Relaxed surfaces of ReFeSi (P3m1)

Miller indices refer to the conventional cell with roughly a = 4.1 Å, c = 5.1 Å. A slab's termination, or an adsorbate's site, needn't be the most stable one. Unless it was free, the lattice is the bulk crystal's, which may come from another functional.

A (11-20) slab with C added as an adsorbate (1 C, 20 Fe, 20 Re and 20 Si atoms, net moment 0.2 μB), relaxed in RPBE with the first 36 atoms held:
61
Lattice="7.2007 0 0 0 10.3068 0 0 0 22.8347" pbc="T T F"
Si 2.238 3.998 5.815
Si 2.238 9.151 5.815
Si 4.956 1.169 5.942
Si 4.956 6.322 5.942
Fe 2.465 1.516 5.97
Fe 0.039 2.422 6.048
Re 4.766 3.684 6.035
Fe 2.465 6.669 5.97
Fe 0.039 7.575 6.048
Re 4.766 8.837 6.035
Re 7.176 5.025 6.142
Re 7.176 10.178 6.142
Fe 3.607 2.403 8.018
Re 3.576 5.045 7.996
Fe 3.607 7.557 8.018
Re 3.576 10.199 7.996
Si 1.201 0.927 8.121
Fe 6.005 1.661 8.116
Re 1.218 3.425 8.099
Si 1.201 6.08 8.121
Fe 6.005 6.814 8.116
Re 1.218 8.579 8.099
Si 5.998 4.162 8.155
Si 5.998 9.316 8.155
Si 4.747 0.906 10.167
Fe 2.406 1.675 10.167
Fe 7.195 2.471 10.167
Re 4.753 3.443 10.167
Si 2.408 4.231 10.167
Re 0.014 5.131 10.167
Si 4.747 6.06 10.167
Fe 2.406 6.828 10.167
Fe 7.195 7.624 10.167
Re 4.753 8.596 10.167
Si 2.408 9.385 10.167
Re 0.014 10.284 10.167
Si 1.187 0.954 12.21
Fe 5.999 1.686 12.228
Re 1.179 3.441 12.249
Si 1.228 6.092 12.17
Fe 6.022 6.808 12.217
Re 1.204 8.584 12.231
Si 5.98 9.322 12.191
Fe 3.579 2.447 12.28
Si 5.953 4.181 12.275
Re 3.586 5.103 12.295
Fe 3.602 7.613 12.299
Re 3.565 10.239 12.283
Re 0.003 10.207 14.176
Si 4.906 1.043 14.301
Fe 2.438 1.513 14.328
Re 0 5.078 14.286
Si 4.893 6.296 14.282
Fe 2.419 6.691 14.308
Fe 0.012 7.623 14.304
Re 4.753 8.786 14.29
Fe 0.053 2.409 14.438
Re 4.772 3.525 14.405
Si 2.32 4.053 14.418
Si 2.255 9.172 14.495
C 6.379 3.769 15.484

A (11-20) slab with O added as an adsorbate (20 Fe, 1 O, 20 Re and 20 Si atoms, net moment 0.4 μB), relaxed in RPBE with the first 36 atoms held:
61
Lattice="7.2007 0 0 0 10.3068 0 0 0 22.8347" pbc="T T F"
Si 2.238 3.998 5.815
Si 2.238 9.151 5.815
Si 4.956 1.169 5.942
Si 4.956 6.322 5.942
Fe 2.465 1.516 5.97
Fe 0.039 2.422 6.048
Re 4.766 3.684 6.035
Fe 2.465 6.669 5.97
Fe 0.039 7.575 6.048
Re 4.766 8.837 6.035
Re 7.176 5.025 6.142
Re 7.176 10.178 6.142
Fe 3.607 2.403 8.018
Re 3.576 5.045 7.996
Fe 3.607 7.557 8.018
Re 3.576 10.199 7.996
Si 1.201 0.927 8.121
Fe 6.005 1.661 8.116
Re 1.218 3.425 8.099
Si 1.201 6.08 8.121
Fe 6.005 6.814 8.116
Re 1.218 8.579 8.099
Si 5.998 4.162 8.155
Si 5.998 9.316 8.155
Si 4.747 0.906 10.167
Fe 2.406 1.675 10.167
Fe 7.195 2.471 10.167
Re 4.753 3.443 10.167
Si 2.408 4.231 10.167
Re 0.014 5.131 10.167
Si 4.747 6.06 10.167
Fe 2.406 6.828 10.167
Fe 7.195 7.624 10.167
Re 4.753 8.596 10.167
Si 2.408 9.385 10.167
Re 0.014 10.284 10.167
Si 1.201 0.938 12.2
Si 5.982 4.159 12.183
Si 1.211 6.101 12.193
Fe 6.002 6.826 12.219
Re 1.195 8.599 12.237
Si 5.982 9.361 12.185
Fe 6.031 1.674 12.262
Fe 3.592 2.439 12.31
Re 1.197 3.43 12.252
Re 3.585 5.093 12.3
Fe 3.62 7.602 12.325
Re 3.564 10.251 12.309
Re 0 5.029 14.17
Si 4.902 1.086 14.332
Re 4.771 3.635 14.283
Fe 2.514 6.6 14.346
Fe 0.087 7.577 14.292
Re 4.922 8.779 14.291
Re 0.136 10.212 14.284
Fe 2.459 1.589 14.371
Fe 7.149 2.503 14.431
Si 4.992 6.275 14.388
Si 2.388 9.017 14.421
Si 2.29 4.079 14.467
O 0.88 1.241 15.524

A (11-20) slab with O added as an adsorbate (20 Fe, 1 O, 20 Re and 20 Si atoms, net moment 0.4 μB), relaxed in RPBE with the first 36 atoms held:
61
Lattice="7.2007 0 0 0 10.3068 0 0 0 22.8347" pbc="T T F"
Si 2.238 3.998 5.815
Si 2.238 9.151 5.815
Si 4.956 1.169 5.942
Si 4.956 6.322 5.942
Fe 2.465 1.516 5.97
Fe 0.039 2.422 6.048
Re 4.766 3.684 6.035
Fe 2.465 6.669 5.97
Fe 0.039 7.575 6.048
Re 4.766 8.837 6.035
Re 7.176 5.025 6.142
Re 7.176 10.178 6.142
Fe 3.607 2.403 8.018
Re 3.576 5.045 7.996
Fe 3.607 7.557 8.018
Re 3.576 10.199 7.996
Si 1.201 0.927 8.121
Fe 6.005 1.661 8.116
Re 1.218 3.425 8.099
Si 1.201 6.08 8.121
Fe 6.005 6.814 8.116
Re 1.218 8.579 8.099
Si 5.998 4.162 8.155
Si 5.998 9.316 8.155
Si 4.747 0.906 10.167
Fe 2.406 1.675 10.167
Fe 7.195 2.471 10.167
Re 4.753 3.443 10.167
Si 2.408 4.231 10.167
Re 0.014 5.131 10.167
Si 4.747 6.06 10.167
Fe 2.406 6.828 10.167
Fe 7.195 7.624 10.167
Re 4.753 8.596 10.167
Si 2.408 9.385 10.167
Re 0.014 10.284 10.167
Si 1.187 0.942 12.214
Fe 6.004 1.678 12.242
Re 1.191 3.434 12.242
Si 5.97 4.192 12.235
Si 1.219 6.09 12.187
Fe 6.023 6.808 12.22
Re 1.208 8.591 12.228
Si 5.98 9.326 12.186
Fe 3.592 2.444 12.307
Re 3.589 5.091 12.311
Fe 3.597 7.597 12.3
Re 3.573 10.23 12.308
Re 0 10.169 14.18
Fe 2.45 1.514 14.343
Re 4.81 3.548 14.349
Re 7.189 5.033 14.263
Si 4.899 6.273 14.298
Fe 2.408 6.677 14.321
Fe 0.023 7.571 14.286
Re 4.762 8.77 14.286
Si 4.92 1.043 14.358
Fe 0.082 2.399 14.387
Si 2.367 4.045 14.415
Si 2.257 9.158 14.51
O 6.449 3.685 15.585

A (11-20) slab (20 Fe, 20 Re and 20 Si atoms), relaxed in RPBE with the first 36 atoms held:
60
Lattice="7.2007 0 0 0 10.3068 0 0 0 22.8347" pbc="T T F"
Si 2.238 3.998 5.815
Si 2.238 9.151 5.815
Si 4.956 1.169 5.942
Si 4.956 6.322 5.942
Fe 2.465 1.516 5.97
Fe 0.039 2.422 6.048
Re 4.766 3.684 6.035
Fe 2.465 6.669 5.97
Fe 0.039 7.575 6.048
Re 4.766 8.837 6.035
Re 7.176 5.025 6.142
Re 7.176 10.178 6.142
Fe 3.607 2.403 8.018
Re 3.576 5.045 7.996
Fe 3.607 7.557 8.018
Re 3.576 10.199 7.996
Si 1.201 0.927 8.121
Fe 6.005 1.661 8.116
Re 1.218 3.425 8.099
Si 1.201 6.08 8.121
Fe 6.005 6.814 8.116
Re 1.218 8.579 8.099
Si 5.998 4.162 8.155
Si 5.998 9.316 8.155
Si 4.747 0.906 10.167
Fe 2.406 1.675 10.167
Fe 7.195 2.471 10.167
Re 4.753 3.443 10.167
Si 2.408 4.231 10.167
Re 0.014 5.131 10.167
Si 4.747 6.06 10.167
Fe 2.406 6.828 10.167
Fe 7.195 7.624 10.167
Re 4.753 8.596 10.167
Si 2.408 9.385 10.167
Re 0.014 10.284 10.167
Si 1.2 0.925 12.214
Fe 6.003 1.662 12.217
Re 1.218 3.423 12.236
Si 6.004 4.162 12.179
Si 1.2 6.077 12.213
Fe 6.003 6.815 12.216
Re 1.219 8.577 12.236
Si 6.003 9.314 12.18
Fe 3.606 2.401 12.315
Re 3.579 5.042 12.341
Fe 3.606 7.554 12.314
Re 3.578 10.195 12.342
Re 7.17 5.031 14.194
Re 7.168 10.186 14.192
Fe 0.032 2.428 14.29
Re 4.758 3.694 14.296
Fe 0.031 7.582 14.287
Re 4.754 8.846 14.296
Si 4.951 1.177 14.394
Fe 2.459 1.519 14.362
Si 4.952 6.331 14.395
Fe 2.461 6.674 14.361
Si 2.227 4 14.523
Si 2.223 9.152 14.526
